Relaxed surfaces of SrPd2Sb2 (I4/mmm)

Miller indices refer to the conventional cell with roughly a = 4.7 Å, c = 10.8 Å. A slab's termination, or an adsorbate's site, needn't be the most stable one. Unless it was free, the lattice is the bulk crystal's, which may come from another functional.

A (001) slab (8 Pd, 8 Sb and 4 Sr atoms), relaxed in RPBE with the first 6 atoms held:
20
Lattice="4.7507 0 0 0 9.5013 0 0 0 26.5293" pbc="T T F"
Sb 0 0 11.788
Sb 0 4.751 11.788
Sr 2.375 2.375 13.265
Sr 2.375 7.126 13.265
Sb 0 0 14.741
Sb 0 4.751 14.741
Sr 0 0 8.227
Sb 2.375 2.398 9.109
Sb 2.375 7.103 9.109
Pd 2.375 0 10.51
Pd 0 2.38 10.478
Pd 2.375 4.751 10.499
Pd 0 7.122 10.478
Pd 2.375 0 16.019
Pd 2.375 4.751 16.03
Pd 0 2.38 16.051
Pd 0 7.122 16.051
Sb 2.375 2.398 17.42
Sb 2.375 7.103 17.42
Sr 0 0 18.302

A (001) slab with H added as an adsorbate (1 H, 16 Pd, 16 Sb and 8 Sr atoms), relaxed in RPBE with the first 26 atoms held:
41
Lattice="9.5013 0 0 0 9.5013 0 0 0 26.5293" pbc="T T F"
Sr 0 0 6.977
Sr 4.751 0 6.977
Sb 2.375 2.398 7.859
Sb 7.126 2.398 7.859
Sb 2.375 7.103 7.859
Sb 7.126 7.103 7.859
Pd 0 2.38 9.228
Pd 4.751 2.38 9.228
Pd 2.375 4.751 9.249
Pd 7.126 4.751 9.249
Pd 0 7.122 9.228
Pd 4.751 7.122 9.228
Pd 2.375 0 9.26
Pd 7.126 0 9.26
Sb 0 0 10.538
Sb 4.751 0 10.538
Sb 0 4.751 10.538
Sb 4.751 4.751 10.538
Sr 2.375 2.375 12.015
Sr 7.126 2.375 12.015
Sr 2.375 7.126 12.015
Sr 7.126 7.126 12.015
Sb 0 0 13.491
Sb 4.751 0 13.491
Sb 0 4.751 13.491
Sb 4.751 4.751 13.491
Pd 2.375 0.44 14.637
Pd 2.375 5.13 14.611
Pd 7.126 0.209 14.836
Pd 4.823 2.345 14.783
Pd 9.429 2.345 14.783
Pd 7.126 4.978 14.799
Pd 4.847 7.104 14.801
Pd 9.405 7.104 14.801
Sb 2.375 7.415 15.926
Sb 2.375 2.784 15.975
Sb 7.126 2.561 16.207
Sb 7.126 7.318 16.235
Sr 0.311 0.208 17.268
Sr 4.44 0.208 17.268
H 2.375 0.275 18.537

A (001) slab with H added as an adsorbate (1 H, 16 Pd, 16 Sb and 8 Sr atoms), relaxed in RPBE with the first 26 atoms held:
41
Lattice="9.5013 0 0 0 9.5013 0 0 0 26.5293" pbc="T T F"
Sr 0 0 6.977
Sr 4.751 0 6.977
Sb 2.375 2.398 7.859
Sb 7.126 2.398 7.859
Sb 2.375 7.103 7.859
Sb 7.126 7.103 7.859
Pd 0 2.38 9.228
Pd 4.751 2.38 9.228
Pd 2.375 4.751 9.249
Pd 7.126 4.751 9.249
Pd 0 7.122 9.228
Pd 4.751 7.122 9.228
Pd 2.375 0 9.26
Pd 7.126 0 9.26
Sb 0 0 10.538
Sb 4.751 0 10.538
Sb 0 4.751 10.538
Sb 4.751 4.751 10.538
Sr 2.375 2.375 12.015
Sr 7.126 2.375 12.015
Sr 2.375 7.126 12.015
Sr 7.126 7.126 12.015
Sb 0 0 13.491
Sb 4.751 0 13.491
Sb 0 4.751 13.491
Sb 4.751 4.751 13.491
Pd 2.375 0 14.684
Pd 2.375 4.751 14.674
Pd 7.126 0 14.841
Pd 4.825 2.373 14.79
Pd 9.429 2.373 14.79
Pd 7.126 4.751 14.82
Pd 4.825 7.129 14.79
Pd 9.429 7.129 14.79
Sb 2.376 2.436 16.011
Sb 2.376 7.065 16.011
Sb 7.127 2.366 16.229
Sb 7.127 7.135 16.229
Sr 0.308 0 17.279
Sr 4.444 0 17.279
H 2.376 0 18.54

A (001) slab with H added as an adsorbate (1 H, 16 Pd, 16 Sb and 8 Sr atoms), relaxed in RPBE with the first 26 atoms held:
41
Lattice="9.5013 0 0 0 9.5013 0 0 0 26.5293" pbc="T T F"
Sr 0 0 6.977
Sr 4.751 0 6.977
Sb 2.375 2.398 7.859
Sb 7.126 2.398 7.859
Sb 2.375 7.103 7.859
Sb 7.126 7.103 7.859
Pd 0 2.38 9.228
Pd 4.751 2.38 9.228
Pd 2.375 4.751 9.249
Pd 7.126 4.751 9.249
Pd 0 7.122 9.228
Pd 4.751 7.122 9.228
Pd 2.375 0 9.26
Pd 7.126 0 9.26
Sb 0 0 10.538
Sb 4.751 0 10.538
Sb 0 4.751 10.538
Sb 4.751 4.751 10.538
Sr 2.375 2.375 12.015
Sr 7.126 2.375 12.015
Sr 2.375 7.126 12.015
Sr 7.126 7.126 12.015
Sb 0 0 13.491
Sb 4.751 0 13.491
Sb 0 4.751 13.491
Sb 4.751 4.751 13.491
Pd 2.375 5.141 14.586
Pd 7.126 0.299 14.704
Pd 4.81 2.352 14.779
Pd 9.442 2.352 14.779
Pd 7.126 4.898 14.786
Pd 0.068 7.116 14.832
Pd 4.683 7.116 14.832
Pd 2.375 0.199 14.918
Sb 2.375 2.786 15.969
Sb 7.126 7.285 16.047
Sb 7.126 2.572 16.245
Sb 2.375 7.192 16.294
H 2.375 0.303 16.615
Sr 4.836 0.103 17.053
Sr 9.416 0.103 17.053

A (001) slab with H added as an adsorbate (1 H, 16 Pd, 16 Sb and 8 Sr atoms), relaxed in RPBE with the first 26 atoms held:
41
Lattice="9.5013 0 0 0 9.5013 0 0 0 26.5293" pbc="T T F"
Sr 0 0 6.977
Sr 4.751 0 6.977
Sb 2.375 2.398 7.859
Sb 7.126 2.398 7.859
Sb 2.375 7.103 7.859
Sb 7.126 7.103 7.859
Pd 0 2.38 9.228
Pd 4.751 2.38 9.228
Pd 2.375 4.751 9.249
Pd 7.126 4.751 9.249
Pd 0 7.122 9.228
Pd 4.751 7.122 9.228
Pd 2.375 0 9.26
Pd 7.126 0 9.26
Sb 0 0 10.538
Sb 4.751 0 10.538
Sb 0 4.751 10.538
Sb 4.751 4.751 10.538
Sr 2.375 2.375 12.015
Sr 7.126 2.375 12.015
Sr 2.375 7.126 12.015
Sr 7.126 7.126 12.015
Sb 0 0 13.491
Sb 4.751 0 13.491
Sb 0 4.751 13.491
Sb 4.751 4.751 13.491
Pd 4.725 2.362 14.678
Pd 7.127 5 14.747
Pd 2.374 0.27 14.762
Pd 7.126 0.307 14.759
Pd 2.375 4.974 14.758
Pd 0.006 7.098 14.796
Pd 4.743 7.096 14.815
Pd 0.013 2.396 14.955
Sb 2.375 7.301 16.147
Sb 7.127 7.323 16.116
Sb 2.469 2.608 16.178
Sb 7.022 2.642 16.197
H 9.274 2.646 16.584
Sr 4.755 0.107 17.042
Sr 9.5 0.076 17.056

A (001) slab (16 Pd, 16 Sb and 8 Sr atoms), relaxed in RPBE with the first 26 atoms held:
40
Lattice="9.5013 0 0 0 9.5013 0 0 0 26.5293" pbc="T T F"
Sr 0 0 6.977
Sr 4.751 0 6.977
Sb 2.375 2.398 7.859
Sb 7.126 2.398 7.859
Sb 2.375 7.103 7.859
Sb 7.126 7.103 7.859
Pd 0 2.38 9.228
Pd 4.751 2.38 9.228
Pd 2.375 4.751 9.249
Pd 7.126 4.751 9.249
Pd 0 7.122 9.228
Pd 4.751 7.122 9.228
Pd 2.375 0 9.26
Pd 7.126 0 9.26
Sb 0 0 10.538
Sb 4.751 0 10.538
Sb 0 4.751 10.538
Sb 4.751 4.751 10.538
Sr 2.375 2.375 12.015
Sr 7.126 2.375 12.015
Sr 2.375 7.126 12.015
Sr 7.126 7.126 12.015
Sb 0 0 13.491
Sb 4.751 0 13.491
Sb 0 4.751 13.491
Sb 4.751 4.751 13.491
Pd 2.375 0.295 14.734
Pd 7.126 0.294 14.726
Pd 7.126 5.007 14.747
Pd 0.003 2.363 14.778
Pd 4.748 2.363 14.778
Pd 2.375 5.007 14.752
Pd 4.753 7.1 14.808
Pd 9.499 7.1 14.808
Sb 7.126 2.618 16.149
Sb 2.375 7.334 16.132
Sb 7.126 7.324 16.139
Sb 2.375 2.621 16.151
Sr 4.757 0.14 17.037
Sr 9.495 0.14 17.037

A (001) slab with CO added as an adsorbate (1 C, 1 O, 16 Pd, 16 Sb and 8 Sr atoms), relaxed in RPBE with the first 26 atoms held:
42
Lattice="9.5013 0 0 0 9.5013 0 0 0 26.5293" pbc="T T F"
Sr 0 0 6.977
Sr 4.751 0 6.977
Sb 2.375 2.398 7.859
Sb 7.126 2.398 7.859
Sb 2.375 7.103 7.859
Sb 7.126 7.103 7.859
Pd 0 2.38 9.228
Pd 4.751 2.38 9.228
Pd 2.375 4.751 9.249
Pd 7.126 4.751 9.249
Pd 0 7.122 9.228
Pd 4.751 7.122 9.228
Pd 2.375 0 9.26
Pd 7.126 0 9.26
Sb 0 0 10.538
Sb 4.751 0 10.538
Sb 0 4.751 10.538
Sb 4.751 4.751 10.538
Sr 2.375 2.375 12.015
Sr 7.126 2.375 12.015
Sr 2.375 7.126 12.015
Sr 7.126 7.126 12.015
Sb 0 0 13.491
Sb 4.751 0 13.491
Sb 0 4.751 13.491
Sb 4.751 4.751 13.491
Pd 2.389 9.499 14.743
Pd 7.136 0.003 14.75
Pd 4.462 2.375 14.758
Pd 9.214 2.377 14.762
Pd 2.393 4.745 14.762
Pd 7.155 4.752 14.786
Pd 4.461 7.126 14.758
Pd 9.212 7.124 14.759
Sb 2.125 2.38 16.109
Sb 6.882 2.398 16.123
Sb 2.124 7.114 16.105
Sb 6.881 7.107 16.121
Sr 4.602 0.002 17.083
Sr 9.365 9.496 17.113
C 2.014 9.477 18.775
O 3.024 9.474 19.383

A (001) slab with CO added as an adsorbate (1 C, 1 O, 16 Pd, 16 Sb and 8 Sr atoms), relaxed in RPBE with the first 26 atoms held:
42
Lattice="9.5013 0 0 0 9.5013 0 0 0 26.5293" pbc="T T F"
Sr 0 0 6.977
Sr 4.751 0 6.977
Sb 2.375 2.398 7.859
Sb 7.126 2.398 7.859
Sb 2.375 7.103 7.859
Sb 7.126 7.103 7.859
Pd 0 2.38 9.228
Pd 4.751 2.38 9.228
Pd 2.375 4.751 9.249
Pd 7.126 4.751 9.249
Pd 0 7.122 9.228
Pd 4.751 7.122 9.228
Pd 2.375 0 9.26
Pd 7.126 0 9.26
Sb 0 0 10.538
Sb 4.751 0 10.538
Sb 0 4.751 10.538
Sb 4.751 4.751 10.538
Sr 2.375 2.375 12.015
Sr 7.126 2.375 12.015
Sr 2.375 7.126 12.015
Sr 7.126 7.126 12.015
Sb 0 0 13.491
Sb 4.751 0 13.491
Sb 0 4.751 13.491
Sb 4.751 4.751 13.491
Pd 2.372 4.495 14.743
Pd 7.13 4.495 14.743
Pd 2.373 9.217 14.739
Pd 7.128 9.216 14.739
Pd 4.746 2.397 14.807
Pd 9.498 2.403 14.807
Pd 0.006 7.134 14.77
Pd 4.757 7.143 14.777
Sb 2.365 2.174 16.131
Sb 7.13 2.174 16.13
Sb 2.382 6.88 16.136
Sb 7.131 6.88 16.137
Sr 4.748 9.361 17.042
Sr 9.498 9.374 17.093
C 0.001 2.039 18.872
O 0.003 2.972 19.546

A (001) slab with CO added as an adsorbate (1 C, 1 O, 16 Pd, 16 Sb and 8 Sr atoms), relaxed in RPBE with the first 26 atoms held:
42
Lattice="9.5013 0 0 0 9.5013 0 0 0 26.5293" pbc="T T F"
Sr 0 0 6.977
Sr 4.751 0 6.977
Sb 2.375 2.398 7.859
Sb 7.126 2.398 7.859
Sb 2.375 7.103 7.859
Sb 7.126 7.103 7.859
Pd 0 2.38 9.228
Pd 4.751 2.38 9.228
Pd 2.375 4.751 9.249
Pd 7.126 4.751 9.249
Pd 0 7.122 9.228
Pd 4.751 7.122 9.228
Pd 2.375 0 9.26
Pd 7.126 0 9.26
Sb 0 0 10.538
Sb 4.751 0 10.538
Sb 0 4.751 10.538
Sb 4.751 4.751 10.538
Sr 2.375 2.375 12.015
Sr 7.126 2.375 12.015
Sr 2.375 7.126 12.015
Sr 7.126 7.126 12.015
Sb 0 0 13.491
Sb 4.751 0 13.491
Sb 0 4.751 13.491
Sb 4.751 4.751 13.491
Pd 2.377 0 14.755
Pd 7.124 0 14.755
Pd 0 2.383 14.793
Pd 4.751 2.381 14.793
Pd 2.374 4.751 14.78
Pd 7.127 4.751 14.78
Pd 0 7.119 14.793
Pd 4.751 7.121 14.793
Sb 2.377 2.391 16.159
Sb 7.125 2.391 16.159
Sb 2.377 7.11 16.159
Sb 7.125 7.11 16.159
Sr 0 0 17.105
Sr 4.751 0 17.069
C 0 0 19.997
O 0 0 21.145
